Relaxed surfaces of MnNi6Zn (P4/mmm)

Miller indices refer to the conventional cell with roughly a = 5.1 Å, c = 3.5 Å. A slab's termination, or an adsorbate's site, needn't be the most stable one. Unless it was free, the lattice is the bulk crystal's, which may come from another functional.

A (201) slab (6 Mn, 36 Ni and 6 Zn atoms, net moment 42.7 μB), relaxed in r2SCAN:
48
Lattice="5.0138 0 0 0 8.6411 0 0 0 24.4948" pbc="T T F"
Zn 2.507 7.181 7.03
Mn 0 2.872 7.067
Ni 1.265 0.689 7.213
Ni 3.749 0.689 7.213
Ni 2.507 2.856 7.217
Ni 1.275 5.032 7.194
Ni 3.739 5.032 7.194
Ni 0 7.198 7.187
Ni 0 1.424 9.168
Zn 2.507 1.406 9.224
Ni 1.245 3.566 9.183
Ni 3.769 3.566 9.183
Mn 0 5.732 9.2
Ni 2.507 5.74 9.178
Ni 1.269 7.88 9.169
Ni 3.745 7.88 9.169
Ni 1.252 2.124 11.228
Ni 3.762 2.124 11.228
Ni 0 4.275 11.231
Zn 2.507 4.278 11.222
Ni 1.259 6.438 11.228
Ni 3.755 6.438 11.228
Mn 0 8.601 11.213
Ni 2.507 8.593 11.226
Ni 1.252 0.656 13.266
Ni 3.762 0.656 13.266
Mn 0 2.82 13.282
Ni 2.507 2.828 13.269
Ni 1.259 4.983 13.267
Ni 3.755 4.983 13.267
Ni 0 7.146 13.263
Zn 2.507 7.143 13.273
Ni 0 1.356 15.327
Zn 2.507 1.373 15.271
Ni 1.269 3.541 15.326
Ni 3.745 3.541 15.326
Mn 0 5.689 15.295
Ni 2.507 5.681 15.317
Ni 1.245 7.855 15.311
Ni 3.769 7.855 15.311
Ni 1.265 2.091 17.282
Ni 3.749 2.091 17.282
Ni 0 4.223 17.308
Ni 1.275 6.389 17.301
Ni 3.739 6.389 17.301
Ni 2.507 8.564 17.278
Mn 0 8.549 17.427
Zn 2.507 4.24 17.465

A (100) slab (3 Mn, 18 Ni and 3 Zn atoms, net moment 21 μB), relaxed in r2SCAN with the first 8 atoms held:
24
Lattice="3.5189 0 0 0 5.0138 0 0 0 28.0716" pbc="T T F"
Ni 1.759 1.257 12.154
Ni 1.759 3.757 12.154
Mn 0 0 13.411
Ni 0 2.507 13.411
Ni 1.759 1.257 14.668
Ni 1.759 3.757 14.668
Ni 0 0 15.918
Zn 0 2.507 15.918
Ni 1.759 1.275 7.232
Ni 1.759 3.738 7.232
Mn 0 0 8.388
Ni 0 2.507 8.363
Ni 1.759 1.253 9.659
Ni 1.759 3.761 9.659
Ni 0 0 10.908
Zn 0 2.507 10.904
Ni 1.759 1.257 17.166
Ni 1.759 3.757 17.166
Mn 0 0 18.414
Ni 0 2.507 18.416
Ni 1.759 1.273 19.698
Ni 1.759 3.741 19.698
Ni 0 0 20.823
Zn 0 2.507 20.927

A (110) slab (3 Mn, 18 Ni and 3 Zn atoms, net moment 21.7 μB), relaxed in r2SCAN with the first 8 atoms held:
24
Lattice="3.5189 0 0 0 7.0906 0 0 0 23.1484" pbc="T T F"
Zn 0 0 10.685
Ni 1.759 1.767 10.685
Mn 0 3.545 10.685
Ni 1.759 5.323 10.685
Ni 1.759 0 12.453
Ni 0 1.773 12.458
Ni 1.759 3.545 12.463
Ni 0 5.318 12.458
Mn 0 0 7.046
Zn 0 3.545 7.067
Ni 1.759 1.831 7.258
Ni 1.759 5.259 7.258
Ni 1.759 0 8.873
Ni 0 1.77 8.899
Ni 1.759 3.545 8.926
Ni 0 5.321 8.899
Mn 0 0 14.235
Zn 0 3.545 14.206
Ni 1.759 1.774 14.263
Ni 1.759 5.316 14.263
Ni 1.759 3.545 15.942
Ni 1.759 0 15.983
Ni 0 1.784 15.964
Ni 0 5.307 15.964

A (101) slab (8 Mn, 48 Ni and 8 Zn atoms, net moment 57.9 μB), relaxed in r2SCAN:
64
Lattice="5.0138 0 0 0 12.2508 0 0 0 25.8012" pbc="T T F"
Mn 0 0.017 7.171
Ni 2.507 0.151 7.307
Ni 1.254 2.073 7.937
Ni 3.76 2.073 7.937
Ni 1.249 8.122 7.987
Ni 3.765 8.122 7.987
Zn 2.507 10.2 8.413
Zn 2.507 4.133 8.471
Ni 0 4.086 8.629
Ni 0 10.129 8.585
Ni 1.253 6.1 9.282
Ni 3.761 6.1 9.282
Ni 1.245 12.195 9.316
Ni 3.769 12.195 9.316
Mn 0 2.011 10.049
Ni 2.507 2.029 10.028
Ni 2.507 8.155 10.034
Mn 0 8.133 10.081
Ni 1.267 4.055 10.713
Ni 3.747 4.055 10.713
Ni 1.267 10.181 10.729
Ni 3.747 10.181 10.729
Ni 0 6.086 11.441
Zn 2.507 6.094 11.443
Ni 0 12.207 11.465
Zn 2.507 12.218 11.462
Ni 1.258 2 12.185
Ni 3.756 2 12.185
Ni 1.258 8.13 12.201
Ni 3.755 8.13 12.201
Mn 0 4.042 12.894
Ni 2.507 4.041 12.893
Mn 0 10.17 12.907
Ni 2.507 10.171 12.909
Ni 1.258 6.082 13.6
Ni 3.755 6.082 13.6
Ni 1.258 12.211 13.616
Ni 3.756 12.211 13.616
Ni 0 2.004 14.336
Zn 2.507 1.994 14.339
Ni 0 8.126 14.361
Zn 2.507 8.118 14.359
Ni 1.267 4.031 15.072
Ni 3.747 4.031 15.072
Ni 1.267 10.157 15.088
Ni 3.747 10.157 15.088
Mn 0 6.079 15.72
Ni 2.507 6.057 15.767
Mn 0 12.2 15.752
Ni 2.507 12.183 15.773
Ni 1.245 2.016 16.485
Ni 3.769 2.016 16.485
Ni 1.253 8.111 16.519
Ni 3.761 8.111 16.519
Ni 0 4.082 17.216
Ni 0 10.125 17.172
Zn 2.507 10.079 17.33
Zn 2.507 4.012 17.388
Ni 1.249 6.089 17.814
Ni 3.765 6.089 17.814
Ni 1.254 12.139 17.865
Ni 3.76 12.139 17.865
Ni 2.507 1.81 18.494
Mn 0 1.944 18.63
